Relaxed crystal structures

LiAcTl2 (Fm-3m), relaxed in r2SCAN:
{"group": "Fm-3m", "cell": {"a": 7.778}, "sites": [["Li", "4a", 0, 0, 0], ["Ac", "4b", 0.5, 0.5, 0.5], ["Tl", "8c", 0.25, 0.25, 0.25]]}

K2RhTl (Fm-3m), relaxed in r2SCAN:
{"group": "Fm-3m", "cell": {"a": 7.848}, "sites": [["Rh", "4a", 0, 0, 0], ["Tl", "4b", 0.5, 0.5, 0.5], ["K", "8c", 0.25, 0.25, 0.25]]}

KCa2Tl (Fm-3m), relaxed in r2SCAN:
{"group": "Fm-3m", "cell": {"a": 8.077}, "sites": [["K", "4a", 0, 0, 0], ["Tl", "4b", 0.5, 0.5, 0.5], ["Ca", "8c", 0.25, 0.25, 0.25]]}

RbCa2Tl (Fm-3m), relaxed in r2SCAN:
{"group": "Fm-3m", "cell": {"a": 8.195}, "sites": [["Rb", "4a", 0, 0, 0], ["Tl", "4b", 0.5, 0.5, 0.5], ["Ca", "8c", 0.25, 0.25, 0.25]]}

KBa2Tl (Fm-3m), relaxed in r2SCAN:
{"group": "Fm-3m", "cell": {"a": 8.928}, "sites": [["K", "4a", 0, 0, 0], ["Tl", "4b", 0.5, 0.5, 0.5], ["Ba", "8c", 0.25, 0.25, 0.25]]}
